Relaxed structures from a DFT study of gaseous GeMe3(OMe); name: methoxytrimethylgermane

They can include metastable forms and fragments. An ion may have rearranged or come apart. Learned potentials proposed many of the starting structures.

The neutral form of GeMe3(OMe) (4 C, 1 Ge, 12 H and 1 O atoms, singlet), relaxed in ωB97X-D3(BJ):
18
pbc="F F F"
Ge 0 -0.169 0.368
C 0.579 -0.441 2.197
H -0.009 -1.236 2.679
H 1.641 -0.727 2.219
H 0.456 0.487 2.775
C 0.278 -1.746 -0.743
H -0.306 -2.593 -0.351
H 1.341 -2.029 -0.748
H -0.041 -1.563 -1.779
C -1.848 0.438 0.253
H -2.522 -0.313 0.693
H -2.15 0.595 -0.793
H -1.977 1.384 0.8
C 0.9 1.59 -1.555
O 1.068 1.144 -0.229
H 1.068 0.784 -2.295
H 1.633 2.388 -1.757
H -0.11 2.008 -1.734

The cation of GeMe3(OMe) (4 C, 1 Ge, 12 H and 1 O atoms, charge +1, doublet), relaxed in ωB97X-D3(BJ):
18
pbc="F F F"
Ge -0.325 -0.333 0.375
C 0.489 -0.458 2.113
H 0.032 -1.31 2.641
H 1.571 -0.638 2.036
H 0.303 0.455 2.696
C 0.206 -1.621 -0.951
H -0.234 -2.591 -0.667
H 1.298 -1.749 -0.982
H -0.174 -1.363 -1.95
C -2.131 0.328 0.295
H -2.794 -0.466 0.673
H -2.426 0.563 -0.737
H -2.252 1.216 0.931
C 1.306 1.556 -1.355
O 0.573 1.355 -0.21
H 1.391 0.676 -2.006
H 2.301 1.943 -1.031
H 0.865 2.438 -1.873
